Relaxed structures: R-3m HgIn(01-12) on Fm-3m Rb2S(111)

6 cells of HgIn(01-12) on 4 of Rb2S(111), with [01-1-1] along [1-21]; the film is strained by −0.9% and −1.9% in the plane and +1.8% along its normal. The learned potential PET-MAD placed the film on the substrate, for up to three pairs of terminations. DFT then relaxed up to 6 Å on each side of the interface, with the rest of the substrate held and the rest of the film rigid, and the same atoms of each slab alone.

The interface (30 Hg, 30 In, 40 Rb and 20 S atoms), relaxed in r2SCAN+rVV10:
120
Lattice="0 9.4512 0 -10.9133 0 0 0 0 48" pbc="T T F"
Rb -8.185 1.582 6.651
Rb -2.728 1.582 6.651
Rb -5.457 6.307 6.651
Rb 0 6.307 6.651
S -10.912 3.163 7.816
S -5.455 3.163 7.816
S -8.183 7.889 7.816
S -2.727 7.889 7.816
Rb -10.912 0.004 8.974
Rb -5.455 0.004 8.974
Rb -8.183 4.73 8.974
Rb -2.727 4.73 8.974
Rb -5.457 3.15 11.197
Rb 0 3.15 11.197
Rb -8.185 7.876 11.197
Rb -2.728 7.876 11.197
S -5.457 0 12.311
S 0 0 12.311
S -8.185 4.726 12.311
S -2.728 4.726 12.311
Rb -8.185 1.575 13.425
Rb -2.728 1.575 13.425
Rb -5.457 6.301 13.425
Rb 0 6.301 13.425
Rb -5.457 0 15.652
Rb 0 0 15.652
Rb -8.185 4.726 15.652
Rb -2.728 4.726 15.652
S -8.185 1.575 16.766
S -2.728 1.575 16.766
S -5.457 6.301 16.766
S 0 6.301 16.766
Rb -5.457 3.15 17.88
Rb 0 3.15 17.88
Rb -8.185 7.876 17.88
Rb -2.728 7.876 17.88
Rb -8.185 1.575 20.108
Rb -2.728 1.575 20.108
Rb -5.457 6.301 20.108
Rb 0 6.301 20.108
S -5.457 3.15 21.221
S 0 3.15 21.221
S -8.185 7.876 21.221
S -2.728 7.876 21.221
Rb -8.185 4.722 22.217
Rb 0 9.448 22.217
Rb -5.452 0.004 22.36
Rb -2.732 4.731 22.366
Rb -0.025 3.176 24.54
Rb -8.164 7.896 24.538
Rb -5.455 3.12 24.68
Rb -2.718 7.84 24.684
S -8.208 4.701 25.406
S -10.887 9.425 25.405
S -5.447 0.016 25.848
S -2.731 4.735 25.897
Rb -8.464 1.714 26.752
Rb -10.623 6.436 26.79
Rb -2.406 1.401 26.873
Rb -5.758 6.133 26.853
In -5.548 0.072 28.469
In -2.643 4.801 28.529
Hg -7.952 7.962 29.15
Hg -0.202 3.266 29.225
Hg -3.494 7.603 29.237
Hg -4.637 2.764 29.297
In -10.425 0.239 29.671
In -8.555 4.967 29.677
Hg -7.527 2.039 30.04
Hg -0.696 6.8 30.066
In -5.572 5.472 30.416
In -2.432 0.82 30.455
Hg -6.015 7.927 31.934
Hg -9.327 7.814 32.031
Hg -9.643 3.13 32.098
Hg -2.044 3.147 32.19
Hg -5.83 3.243 32.504
Hg -2.3 8 32.525
In -7.765 0.789 32.731
In -4.397 0.775 32.739
In -3.682 5.488 32.733
In -0.299 5.549 32.727
In -0.19 0.686 32.776
In -7.806 5.454 32.779
Hg -7.483 1.945 35.405
Hg -3.845 1.945 35.405
Hg -0.207 1.945 35.405
In -9.302 4.308 35.405
In -5.664 4.308 35.405
In -2.026 4.308 35.405
Hg -7.483 6.67 35.405
Hg -3.845 6.67 35.405
Hg -0.207 6.67 35.405
In -9.302 9.033 35.405
In -5.664 9.033 35.405
In -2.026 9.033 35.405
In -7.487 2.958 38.209
In -3.85 2.958 38.209
In -0.212 2.958 38.209
In -7.487 7.684 38.209
In -3.85 7.684 38.209
In -0.212 7.684 38.209
Hg -9.309 0.57 38.313
Hg -5.672 0.57 38.313
Hg -2.034 0.57 38.313
Hg -9.309 5.296 38.313
Hg -5.672 5.296 38.313
Hg -2.034 5.296 38.313
In -9.288 2.026 40.984
In -5.65 2.026 40.984
In -2.013 2.026 40.984
In -9.288 6.752 40.984
In -5.65 6.752 40.984
In -2.013 6.752 40.984
Hg -7.469 4.384 41.334
Hg -3.831 4.384 41.334
Hg -0.193 4.384 41.334
Hg -7.469 9.11 41.334
Hg -3.831 9.11 41.334
Hg -0.193 9.11 41.334

The strained slab of R-3m HgIn(01-12) alone (30 Hg and 30 In atoms), relaxed in r2SCAN+rVV10:
60
Lattice="0 9.4512 0 -10.9133 0 0 0 0 25.6" pbc="T T F"
Hg -7.556 4.297 6.93
Hg -3.868 4.294 6.937
Hg -0.251 9.019 6.934
Hg -0.271 4.304 6.964
Hg -7.518 9.026 6.959
Hg -3.927 9.027 6.953
In -9.36 1.937 7.298
In -2.071 1.92 7.306
In -5.717 1.965 7.276
In -5.713 6.639 7.306
In -9.347 6.671 7.291
In -2.085 6.685 7.284
Hg -9.205 3.401 9.938
Hg -5.561 3.422 9.924
Hg -1.927 3.407 9.939
Hg -9.198 8.143 9.933
Hg -5.571 8.125 9.939
Hg -1.929 8.138 9.931
In -7.372 1.018 10.03
In -3.762 1.011 10.034
In -0.113 1.008 10.035
In -7.399 5.733 10.033
In -3.737 5.74 10.031
In -0.105 5.74 10.032
Hg -7.428 2.027 12.812
Hg -3.79 2.027 12.812
Hg -0.152 2.027 12.812
In -9.247 4.39 12.812
In -5.609 4.39 12.812
In -1.971 4.39 12.812
Hg -7.428 6.753 12.812
Hg -3.79 6.753 12.812
Hg -0.152 6.753 12.812
In -9.247 9.116 12.812
In -5.609 9.116 12.812
In -1.971 9.116 12.812
In -7.432 3.041 15.617
In -3.795 3.041 15.617
In -0.157 3.041 15.617
In -7.432 7.766 15.617
In -3.795 7.766 15.617
In -0.157 7.766 15.617
Hg -9.254 0.652 15.721
Hg -5.617 0.652 15.721
Hg -1.979 0.652 15.721
Hg -9.254 5.378 15.721
Hg -5.617 5.378 15.721
Hg -1.979 5.378 15.721
In -9.233 2.109 18.392
In -5.595 2.109 18.392
In -1.957 2.109 18.392
In -9.233 6.834 18.392
In -5.595 6.834 18.392
In -1.957 6.834 18.392
Hg -7.414 4.466 18.741
Hg -3.776 4.466 18.741
Hg -0.138 4.466 18.741
Hg -7.414 9.192 18.741
Hg -3.776 9.192 18.741
Hg -0.138 9.192 18.741
